Relaxed structures from a DFT study of Hg on Si's site in SiC (P63mc)

They can include metastable forms and reference structures, such as a clean host or a free molecule. Learned potentials proposed many of the starting structures, and made any amorphous part.

A periodic cell (C200HgSi199, net moment 2 μB), relaxed in HSE06:
400
Lattice="15.3638 0 0 -7.6819 13.3055 0 0 0 20.1123" pbc="T T T"
Si 0 0 -0.001
Si 12.29 0 -0.001
Si -1.537 2.661 -0.001
Si 1.536 2.661 -0.001
Si 10.754 2.661 -0.001
Si -3.073 5.323 -0.001
Si -0.001 5.323 -0.001
C 6.145 5.063 1.763
C 4.384 8.113 1.763
C 7.906 8.113 1.763
C -0.001 0.002 1.886
C 3.074 -0.001 1.883
C 9.216 -0.001 1.883
C 12.291 0.002 1.886
C 4.599 2.632 1.879
C 7.692 2.632 1.879
C -1.537 2.661 1.886
C 1.534 2.66 1.886
C 10.756 2.66 1.886
C -3.072 5.321 1.886
C -0.002 5.321 1.886
C 3.071 5.322 1.886
C 9.219 5.321 1.886
C -4.579 7.989 1.879
C -1.537 7.986 1.883
C 1.505 7.989 1.879
C -3.07 10.647 1.883
C -0.004 10.647 1.883
C 6.145 10.646 1.886
C -6.126 10.668 1.879
C 3.052 10.668 1.879
C -1.537 13.301 1.883
Si -0.002 1.775 2.516
Si 3.064 1.765 2.517
Si 6.145 1.765 2.515
Si 9.226 1.765 2.517
Si 12.292 1.775 2.516
Si -1.537 4.433 2.516
Si 1.533 4.433 2.517
Si 4.588 4.403 2.521
Si 7.703 4.403 2.521
Si 10.758 4.433 2.517
Si -3.061 7.094 2.517
Si -0.012 7.094 2.517
Si 3.034 7.094 2.521
Si 9.256 7.094 2.521
Si -4.602 9.762 2.515
Si -1.537 9.759 2.514
Si 1.528 9.762 2.515
Si 4.591 9.792 2.521
Si 7.699 9.792 2.521
Si -6.142 12.43 2.517
Si -3.072 12.418 2.514
Si -0.002 12.418 2.514
Si 3.069 12.43 2.517
Si 6.145 12.422 2.517
Hg 6.145 7.096 2.571
C 0 1.774 4.407
C 3.072 1.774 4.408
C 6.145 1.773 4.407
C 9.218 1.774 4.408
C 12.291 1.774 4.407
C -1.537 4.435 4.407
C 1.537 4.436 4.408
C 4.614 4.436 4.412
C 7.676 4.436 4.412
C 10.753 4.436 4.408
C -3.072 7.096 4.408
C -0.001 7.097 4.408
C 3.076 7.101 4.412
C 9.215 7.101 4.412
C -4.608 9.758 4.407
C -1.537 9.758 4.406
C 1.535 9.758 4.407
C 4.607 9.753 4.412
C 7.684 9.753 4.412
C -6.146 12.419 4.408
C -3.073 12.419 4.406
C -0.001 12.419 4.406
C 3.072 12.419 4.408
C 6.145 12.417 4.408
C 6.145 7.096 4.691
Si -0.001 0 5.03
Si 3.073 0 5.03
Si 6.145 0 5.029
Si 9.217 0 5.03
Si 12.291 0 5.03
Si -1.537 2.661 5.029
Si 1.536 2.662 5.03
Si 4.61 2.661 5.032
Si 7.68 2.661 5.032
Si 10.754 2.662 5.03
Si -3.074 5.322 5.03
Si 0 5.322 5.03
Si 3.076 5.325 5.031
Si 9.214 5.325 5.031
Si -4.61 7.985 5.032
Si -1.537 7.984 5.03
Si 1.536 7.985 5.032
Si -6.145 10.644 5.032
Si -3.073 10.645 5.029
Si -0.001 10.645 5.029
Si 3.071 10.644 5.032
Si 6.145 10.64 5.031
Si 6.145 5.316 5.09
Si 4.604 7.986 5.09
Si 7.687 7.986 5.09
C 0 0 6.915
C 3.073 0 6.915
C 6.145 0 6.915
C 9.218 0 6.915
C 12.291 0 6.915
C -1.537 2.661 6.914
C 1.536 2.661 6.915
C 4.609 2.658 6.919
C 7.681 2.658 6.919
C 10.754 2.661 6.915
C -3.074 5.323 6.915
C 0 5.323 6.915
C 3.074 5.323 6.918
C 9.216 5.323 6.918
C -4.607 7.985 6.919
C -1.537 7.984 6.915
C 1.533 7.985 6.919
C -6.143 10.646 6.919
C -3.073 10.645 6.915
C -0.001 10.645 6.915
C 3.069 10.646 6.919
C 6.145 10.643 6.918
C 6.145 5.296 6.967
C 4.586 7.997 6.967
C 7.705 7.997 6.967
Si 1.536 0.887 7.543
Si 4.608 0.886 7.545
Si 7.682 0.886 7.545
Si 10.754 0.887 7.543
Si 13.827 0.887 7.543
Si 0 3.548 7.543
Si 3.073 3.548 7.545
Si 9.217 3.548 7.545
Si 12.291 3.548 7.543
Si -1.537 6.209 7.543
Si 1.536 6.21 7.545
Si 10.754 6.21 7.545
Si -3.071 8.871 7.545
Si -0.002 8.871 7.545
Si -4.609 11.533 7.545
Si -1.537 11.532 7.543
Si 1.535 11.533 7.545
Si 4.608 11.531 7.545
Si 7.682 11.531 7.545
Si 6.145 3.535 7.568
Si 4.608 6.209 7.562
Si 7.682 6.209 7.562
Si 3.061 8.877 7.568
Si 6.145 8.871 7.562
Si 9.23 8.877 7.569
C 1.536 0.887 9.435
C 4.608 0.886 9.436
C 7.682 0.886 9.436
C 10.754 0.887 9.435
C 13.827 0.887 9.434
C -0.001 3.548 9.434
C 3.073 3.548 9.437
C 9.217 3.548 9.437
C 12.291 3.548 9.434
C -1.537 6.209 9.435
C 1.536 6.21 9.437
C 4.607 6.208 9.45
C 7.683 6.208 9.45
C 10.755 6.21 9.437
C -3.072 8.871 9.436
C -0.002 8.871 9.436
C 6.145 8.873 9.45
C -4.608 11.533 9.436
C -1.537 11.532 9.435
C 1.535 11.533 9.436
C 4.608 11.531 9.437
C 7.682 11.531 9.437
C 6.145 3.538 9.454
C 3.064 8.876 9.454
C 9.227 8.876 9.454
Si 0 0 10.056
Si 3.072 0 10.056
Si 6.145 -0.001 10.056
Si 9.218 0 10.056
Si 12.291 0 10.056
Si -1.537 2.661 10.055
Si 1.536 2.661 10.056
Si 4.607 2.658 10.062
Si 7.683 2.658 10.062
Si 10.755 2.661 10.056
Si -3.073 5.322 10.056
Si -0.001 5.322 10.056
Si 3.071 5.322 10.061
Si 6.145 5.319 10.063
Si 9.219 5.322 10.061
Si -4.606 7.984 10.062
Si -1.537 7.984 10.056
Si 1.532 7.984 10.062
Si 4.606 7.985 10.063
Si 7.685 7.985 10.063
Si -6.143 10.648 10.062
Si -3.073 10.645 10.056
Si -0.001 10.645 10.056
Si 3.07 10.648 10.062
Si 6.145 10.646 10.061
C -0.001 0.001 11.941
C 3.072 0 11.941
C 6.145 0 11.941
C 9.218 0 11.941
C 12.291 0.001 11.941
C -1.537 2.661 11.941
C 1.535 2.661 11.941
C 4.607 2.659 11.946
C 7.684 2.659 11.946
C 10.756 2.661 11.941
C -3.072 5.321 11.941
C -0.001 5.321 11.941
C 3.07 5.321 11.945
C 6.145 5.321 11.947
C 9.22 5.321 11.945
C -4.607 7.982 11.946
C -1.537 7.983 11.941
C 1.533 7.982 11.946
C 4.608 7.984 11.947
C 7.683 7.984 11.947
C -6.145 10.647 11.946
C -3.073 10.645 11.941
C -0.001 10.645 11.941
C 3.072 10.647 11.946
C 6.145 10.647 11.945
Si -0.001 1.775 12.57
Si 3.07 1.773 12.57
Si 6.145 1.773 12.57
Si 9.22 1.773 12.57
Si 12.291 1.775 12.57
Si -1.537 4.435 12.57
Si 1.534 4.434 12.57
Si 4.608 4.435 12.571
Si 7.683 4.435 12.571
Si 10.756 4.434 12.57
Si -3.071 7.095 12.57
Si -0.002 7.095 12.57
Si 3.071 7.096 12.571
Si 6.145 7.096 12.571
Si 9.219 7.096 12.571
Si -4.609 9.758 12.57
Si -1.537 9.757 12.569
Si 1.535 9.758 12.57
Si 4.609 9.759 12.571
Si 7.682 9.759 12.571
Si -6.146 12.421 12.57
Si -3.074 12.419 12.569
Si 0 12.419 12.569
Si 3.073 12.421 12.57
Si 6.145 12.42 12.57
C -0.001 1.775 14.462
C 3.069 1.773 14.459
C 6.145 1.774 14.46
C 9.221 1.773 14.459
C 12.292 1.775 14.462
C -1.537 4.434 14.462
C 1.534 4.434 14.461
C 4.607 4.435 14.46
C 7.683 4.435 14.46
C 10.756 4.434 14.461
C -3.071 7.094 14.459
C -0.003 7.094 14.459
C 3.071 7.096 14.46
C 6.145 7.096 14.46
C 9.219 7.096 14.46
C -4.609 9.758 14.46
C -1.537 9.757 14.46
C 1.535 9.758 14.46
C 4.609 9.759 14.46
C 7.682 9.759 14.461
C -6.147 12.422 14.459
C -3.074 12.419 14.46
C 0 12.419 14.46
C 3.073 12.422 14.459
C 6.145 12.421 14.461
Si -0.001 0.001 15.082
Si 3.071 0.001 15.081
Si 6.145 0 15.08
Si 9.219 0.001 15.081
Si 12.291 0.001 15.082
Si -1.537 2.661 15.083
Si 1.535 2.661 15.082
Si 4.606 2.659 15.076
Si 7.685 2.659 15.076
Si 10.756 2.661 15.082
Si -3.072 5.322 15.082
Si -0.001 5.322 15.082
Si 3.07 5.321 15.079
Si 6.145 5.322 15.077
Si 9.22 5.321 15.079
Si -4.606 7.982 15.076
Si -1.537 7.982 15.081
Si 1.533 7.982 15.076
Si 4.608 7.984 15.077
Si 7.682 7.984 15.077
Si -6.146 10.648 15.076
Si -3.073 10.645 15.08
Si -0.001 10.645 15.08
Si 3.072 10.648 15.076
Si 6.145 10.647 15.079
C -0.001 0.001 16.969
C 3.072 0.001 16.966
C 6.145 -0.001 16.965
C 9.219 0.001 16.966
C 12.291 0.001 16.969
C -1.537 2.661 16.97
C 1.535 2.661 16.969
C 4.604 2.657 16.958
C 7.687 2.657 16.958
C 10.755 2.661 16.969
C -3.072 5.322 16.969
C -0.001 5.322 16.969
C 3.07 5.321 16.964
C 6.145 5.319 16.962
C 9.22 5.321 16.964
C -4.603 7.981 16.958
C -1.537 7.983 16.966
C 1.53 7.981 16.958
C 4.606 7.985 16.962
C 7.684 7.985 16.962
C -3.073 10.645 16.965
C -0.001 10.645 16.965
C 6.145 10.648 16.964
C -6.145 10.651 16.958
C 3.071 10.651 16.958
Si 1.536 0.887 17.597
Si 4.608 0.885 17.592
Si 7.682 0.885 17.592
Si 10.754 0.887 17.597
Si 13.827 0.887 17.598
Si -0.001 3.548 17.598
Si 3.072 3.547 17.594
Si 6.145 3.535 17.573
Si 9.218 3.547 17.594
Si 12.291 3.548 17.598
Si -1.537 6.209 17.597
Si 1.535 6.21 17.594
Si 4.606 6.208 17.585
Si 7.685 6.208 17.585
Si 10.755 6.21 17.594
Si -3.071 8.871 17.592
Si -0.002 8.871 17.592
Si 3.061 8.877 17.573
Si 6.145 8.874 17.585
Si 9.23 8.877 17.573
Si -4.608 11.533 17.592
Si -1.537 11.532 17.594
Si 1.535 11.533 17.592
Si 4.608 11.532 17.594
Si 7.682 11.532 17.594
C 6.145 3.52 19.449
C 3.047 8.885 19.449
C 9.243 8.885 19.449
C 1.536 0.887 19.49
C 4.608 0.883 19.484
C 7.682 0.883 19.484
C 10.754 0.887 19.49
C 13.827 0.887 19.49
C 0 3.548 19.49
C 3.073 3.548 19.488
C 9.217 3.548 19.488
C 12.291 3.548 19.49
C -1.537 6.209 19.49
C 1.536 6.21 19.488
C 4.606 6.208 19.475
C 7.684 6.208 19.475
C 10.754 6.21 19.488
C -3.069 8.872 19.484
C -0.005 8.872 19.484
C 6.145 8.874 19.475
C -4.606 11.535 19.484
C -1.537 11.532 19.486
C 1.532 11.535 19.484
C 4.608 11.531 19.488
C 7.682 11.531 19.488
Si 3.073 0 20.108
Si 6.145 -0.001 20.108
Si 9.217 0 20.108
Si 4.609 2.655 20.101
Si 7.681 2.655 20.101
Si 3.073 5.323 20.108
Si 6.145 5.297 20.054
Si 9.217 5.323 20.108
Si -4.604 7.987 20.101
Si -1.537 7.984 20.108
Si 1.531 7.987 20.101
Si 4.587 7.996 20.054
Si 7.703 7.996 20.054
Si -6.14 10.648 20.101
Si -3.072 10.645 20.108
Si -0.002 10.645 20.108
Si 3.067 10.648 20.101
Si 6.145 10.644 20.108

A periodic cell (C200HgSi199, charge -1, net moment 1 μB), relaxed in HSE06:
400
Lattice="15.3638 0 0 -7.6819 13.3055 0 0 0 20.1123" pbc="T T T"
Si 0 -0.001 -0.001
Si -1.537 2.66 -0.002
Si 1.536 2.66 -0.002
Si 3.074 5.322 -0.002
Si 6.146 5.322 0
Si 9.217 5.322 0
Si 12.289 5.322 -0.002
Si 4.61 7.983 0
Si 7.682 7.983 0
Si 10.753 7.983 0
Si -6.146 10.643 0
Si 6.146 10.643 0
C 1.54 2.657 1.879
C 4.616 2.662 1.872
C 7.682 2.661 1.881
C 10.747 2.662 1.872
C 13.824 2.657 1.879
C 0 5.322 1.88
C 3.075 5.322 1.881
C 6.146 5.322 1.885
C 9.217 5.322 1.885
C 12.288 5.322 1.881
C -4.61 7.983 1.885
C -1.541 7.985 1.876
C 1.54 7.985 1.876
C 4.61 7.983 1.885
C 7.682 7.983 1.886
C -6.146 10.643 1.885
C -3.073 10.642 1.882
C 0 10.643 1.882
C 3.073 10.642 1.882
C 6.145 10.643 1.885
C -7.682 13.304 1.882
C -4.608 13.297 1.872
C -1.536 13.304 1.88
C 1.535 13.304 1.88
C 4.607 13.297 1.872
Si 0 1.773 2.516
Si 3.085 1.766 2.495
Si 6.147 1.773 2.51
Si 9.216 1.773 2.51
Si 12.278 1.766 2.495
Si -1.54 4.432 2.51
Si 1.54 4.432 2.51
Si 4.61 4.432 2.513
Si 7.682 4.434 2.515
Si 10.754 4.432 2.513
Si -3.073 7.094 2.513
Si 0 7.103 2.496
Si 3.073 7.094 2.513
Si 6.146 7.095 2.516
Si 9.218 7.095 2.516
Si -4.61 9.757 2.515
Si -1.537 9.756 2.511
Si 1.537 9.756 2.511
Si 4.609 9.757 2.515
Si 7.682 9.758 2.516
Si -6.145 12.419 2.514
Si -3.072 12.416 2.51
Si 0 12.417 2.512
Si 3.072 12.416 2.51
Si 6.145 12.419 2.514
C 0 1.776 4.4
C 3.101 1.758 4.36
C 6.152 1.771 4.399
C 9.212 1.771 4.399
C 12.262 1.758 4.36
C -1.542 4.432 4.396
C 1.542 4.432 4.396
C 4.611 4.433 4.404
C 7.682 4.434 4.405
C 10.753 4.433 4.404
C -3.074 7.095 4.405
C 0 7.117 4.373
C 3.073 7.095 4.405
C 6.146 7.096 4.407
C 9.218 7.096 4.407
C -4.61 9.757 4.406
C -1.537 9.758 4.401
C 1.537 9.758 4.401
C 4.609 9.757 4.406
C 7.682 9.758 4.406
C -6.145 12.42 4.404
C -3.068 12.412 4.399
C 0 12.415 4.402
C 3.068 12.412 4.399
C 6.144 12.42 4.404
Si 0 0.009 5.03
Si 3.08 0 5.021
Si 12.283 0 5.021
Si 1.568 2.643 5.007
Si 13.795 2.643 5.007
Si 4.615 2.654 5.025
Si 7.682 2.658 5.027
Si 10.748 2.654 5.025
Si -3.072 5.318 5.03
Si 0 5.332 4.982
Si 3.071 5.318 5.03
Si 6.145 5.32 5.029
Si 9.218 5.32 5.029
Si -4.609 7.983 5.029
Si -1.537 7.985 5.023
Si 1.537 7.985 5.023
Si 4.609 7.983 5.029
Si 7.682 7.984 5.028
Si -6.146 10.648 5.029
Si -3.072 10.643 5.026
Si 0 10.642 5.025
Si 3.071 10.643 5.026
Si 6.145 10.648 5.029
Si -1.535 13.303 5.024
Si 1.535 13.303 5.024
C 1.771 2.553 6.807
C 13.592 2.553 6.807
C 0 5.597 6.805
C 0 0.011 6.915
C 4.66 2.66 6.911
C 7.682 2.66 6.913
C 10.703 2.66 6.911
C 3.081 5.32 6.915
C 6.15 5.324 6.915
C 9.213 5.324 6.915
C 12.282 5.32 6.915
C -1.55 8.007 6.911
C 1.549 8.008 6.911
C 4.613 7.985 6.915
C 7.682 7.986 6.914
C 10.751 7.985 6.915
C -6.147 10.646 6.914
C -3.071 10.642 6.912
C 0 10.643 6.912
C 3.07 10.642 6.912
C 6.146 10.646 6.914
C -4.585 13.276 6.909
C -1.531 13.3 6.91
C 1.53 13.3 6.91
C 4.584 13.276 6.909
Si 1.568 0.883 7.53
Si 4.618 0.887 7.537
Si 7.682 0.886 7.539
Si 10.745 0.887 7.537
Si 13.795 0.883 7.53
Si 3.111 3.528 7.533
Si 6.161 3.546 7.542
Si 9.202 3.546 7.542
Si 12.252 3.527 7.533
Si 4.612 6.208 7.543
Si 7.682 6.212 7.542
Si 10.751 6.208 7.543
Si -3.08 8.878 7.544
Si 0 8.872 7.542
Si 3.08 8.878 7.544
Si 6.147 8.874 7.542
Si 9.216 8.874 7.542
Si -4.603 11.525 7.541
Si -1.535 11.53 7.54
Si 1.535 11.53 7.54
Si 4.602 11.524 7.541
Si 7.682 11.544 7.541
Hg 0 3.498 7.564
Si -1.562 6.23 7.552
Si 1.561 6.23 7.552
C 1.54 0.898 9.434
C 4.612 0.887 9.434
C 7.682 0.887 9.434
C 10.751 0.887 9.434
C 13.823 0.898 9.434
C 3.077 3.545 9.436
C 6.149 3.549 9.437
C 9.215 3.549 9.437
C 12.287 3.545 9.436
C -1.535 6.211 9.442
C 1.534 6.211 9.442
C 4.61 6.211 9.436
C 7.682 6.212 9.436
C 10.754 6.211 9.436
C -3.074 8.872 9.437
C 0 8.871 9.436
C 3.074 8.872 9.437
C 6.146 8.873 9.435
C 9.217 8.873 9.435
C -4.609 11.533 9.435
C -1.536 11.531 9.434
C 1.536 11.531 9.434
C 4.608 11.533 9.435
C 7.682 11.538 9.434
C 0 3.561 9.715
Si 0 0.015 10.047
Si 3.07 0.008 10.053
Si 6.145 0.001 10.054
Si 9.219 0.001 10.054
Si 12.293 0.008 10.053
Si -1.539 2.67 10.101
Si 1.539 2.671 10.101
Si 4.608 2.662 10.056
Si 7.682 2.662 10.056
Si 10.756 2.662 10.056
Si -3.071 5.316 10.053
Si 0 5.325 10.11
Si 3.07 5.316 10.053
Si 6.145 5.323 10.055
Si 9.218 5.323 10.055
Si -4.61 7.984 10.055
Si -1.536 7.982 10.059
Si 1.536 7.982 10.059
Si 4.61 7.984 10.055
Si 7.682 7.986 10.055
Si -6.147 10.65 10.054
Si -3.074 10.647 10.056
Si 0 10.644 10.055
Si 3.073 10.647 10.056
Si 6.146 10.65 10.054
C 0 0.005 11.941
C 3.076 0.001 11.945
C 6.146 0 11.942
C 9.217 0 11.942
C 12.288 0 11.945
C 4.613 2.66 11.947
C 7.682 2.661 11.944
C 10.751 2.66 11.947
C -3.073 5.323 11.945
C 3.072 5.323 11.945
C 6.145 5.323 11.943
C 9.218 5.323 11.943
C -4.61 7.985 11.943
C -1.537 7.988 11.948
C 1.536 7.988 11.948
C 4.609 7.985 11.943
C 7.682 7.985 11.942
C -6.146 10.647 11.942
C -3.073 10.646 11.943
C 0 10.646 11.943
C 3.072 10.646 11.943
C 6.146 10.647 11.942
C 1.559 2.651 11.989
C 13.804 2.651 11.989
C 0 5.353 11.994
Si 0 1.778 12.581
Si 3.082 1.77 12.591
Si 6.146 1.775 12.571
Si 9.217 1.775 12.571
Si 12.281 1.77 12.591
Si -1.536 4.436 12.584
Si 1.535 4.436 12.584
Si 4.608 4.434 12.571
Si 7.682 4.436 12.57
Si 10.755 4.434 12.571
Si -3.072 7.096 12.571
Si 0 7.11 12.595
Si 3.072 7.096 12.571
Si 6.145 7.097 12.569
Si 9.218 7.097 12.569
Si -4.61 9.759 12.569
Si -1.538 9.76 12.571
Si 1.537 9.76 12.571
Si 4.61 9.759 12.569
Si 7.682 9.76 12.568
Si -6.146 12.423 12.568
Si -3.073 12.419 12.57
Si 0 12.419 12.569
Si 3.073 12.419 12.57
Si 6.146 12.423 12.568
C 0 1.773 14.474
C 3.081 1.77 14.48
C 6.147 1.774 14.464
C 9.216 1.774 14.464
C 12.282 1.77 14.48
C -1.538 4.437 14.476
C 1.538 4.437 14.476
C 4.609 4.435 14.465
C 7.682 4.436 14.463
C 10.754 4.435 14.465
C -3.073 7.098 14.465
C 0 7.108 14.482
C 3.072 7.098 14.465
C 6.146 7.097 14.462
C 9.218 7.097 14.462
C -4.61 9.758 14.462
C -1.537 9.76 14.464
C 1.537 9.76 14.464
C 4.609 9.758 14.462
C 7.682 9.758 14.462
C -6.145 12.42 14.463
C -3.072 12.418 14.463
C 0 12.419 14.462
C 3.072 12.418 14.463
C 6.145 12.42 14.463
Si 0 0.001 15.086
Si 6.146 0 15.083
Si 9.218 0 15.083
Si 1.539 2.66 15.088
Si 4.612 2.661 15.089
Si 7.682 2.661 15.083
Si 10.751 2.661 15.088
Si 13.825 2.66 15.088
Si -3.074 5.323 15.087
Si 0 5.326 15.089
Si 3.073 5.323 15.087
Si 6.145 5.323 15.082
Si 9.218 5.323 15.082
Si -4.61 7.984 15.083
Si -1.538 7.987 15.09
Si 1.538 7.987 15.09
Si 4.609 7.984 15.083
Si 7.682 7.984 15.082
Si -6.146 10.646 15.082
Si -3.073 10.645 15.083
Si 0 10.646 15.083
Si 3.073 10.645 15.083
Si 6.146 10.646 15.082
Si -4.608 13.304 15.088
Si 4.607 13.304 15.088
C 6.146 0 16.969
C 9.218 0 16.969
C 1.537 2.661 16.973
C 4.611 2.662 16.973
C 7.682 2.661 16.968
C 10.752 2.662 16.973
C 13.826 2.661 16.973
C -3.075 5.323 16.972
C 0 5.323 16.974
C 3.074 5.323 16.972
C 6.146 5.323 16.969
C 9.217 5.323 16.969
C -4.611 7.984 16.969
C -1.539 7.985 16.974
C 1.538 7.985 16.974
C 4.61 7.984 16.969
C 7.682 7.984 16.969
C -6.146 10.644 16.968
C -3.073 10.644 16.969
C 0 10.644 16.969
C 3.073 10.644 16.969
C 6.146 10.644 16.968
C -7.682 13.304 16.971
C -4.609 13.303 16.973
C 4.609 13.303 16.973
Si 1.536 0.886 17.599
Si 4.609 0.887 17.598
Si 7.682 0.887 17.597
Si 10.754 0.887 17.598
Si 13.827 0.886 17.599
Si 0 3.548 17.6
Si 3.073 3.548 17.599
Si 6.147 3.55 17.598
Si 9.216 3.55 17.598
Si 12.29 3.548 17.599
Si -1.537 6.209 17.6
Si 1.537 6.209 17.6
Si 4.61 6.21 17.599
Si 7.682 6.21 17.598
Si 10.753 6.21 17.599
Si -3.075 8.871 17.599
Si 0 8.871 17.599
Si 3.075 8.871 17.599
Si 6.146 8.87 17.598
Si 9.217 8.87 17.598
Si -4.61 11.529 17.598
Si -1.537 11.531 17.597
Si 1.537 11.531 17.597
Si 4.609 11.529 17.598
Si 7.682 11.531 17.599
C 1.536 0.885 19.488
C 4.61 0.886 19.487
C 7.682 0.887 19.488
C 10.754 0.886 19.487
C 13.827 0.885 19.488
C 0 3.547 19.489
C 3.074 3.548 19.488
C 12.29 3.548 19.488
C 6.148 3.55 19.486
C 9.216 3.55 19.486
C -1.538 6.209 19.489
C 1.537 6.209 19.489
C 4.61 6.21 19.49
C 7.682 6.21 19.49
C 10.753 6.21 19.49
C -3.076 8.87 19.488
C 0 8.87 19.489
C 3.075 8.87 19.488
C 6.146 8.87 19.49
C 9.217 8.87 19.49
C -4.61 11.527 19.486
C -1.537 11.53 19.488
C 1.536 11.53 19.488
C 4.609 11.527 19.486
C 7.682 11.53 19.49
Si 6.145 -0.001 20.109
Si 9.218 -0.001 20.109
Si 4.612 2.662 20.106
Si 7.682 2.662 20.11
Si 10.751 2.662 20.106
Si 0 5.32 20.11
Si -1.539 7.983 20.107
Si 1.539 7.983 20.107
Si -3.074 10.643 20.11
Si 0 10.643 20.11
Si 3.073 10.643 20.11
Si -4.609 13.301 20.106
Si 4.609 13.301 20.106
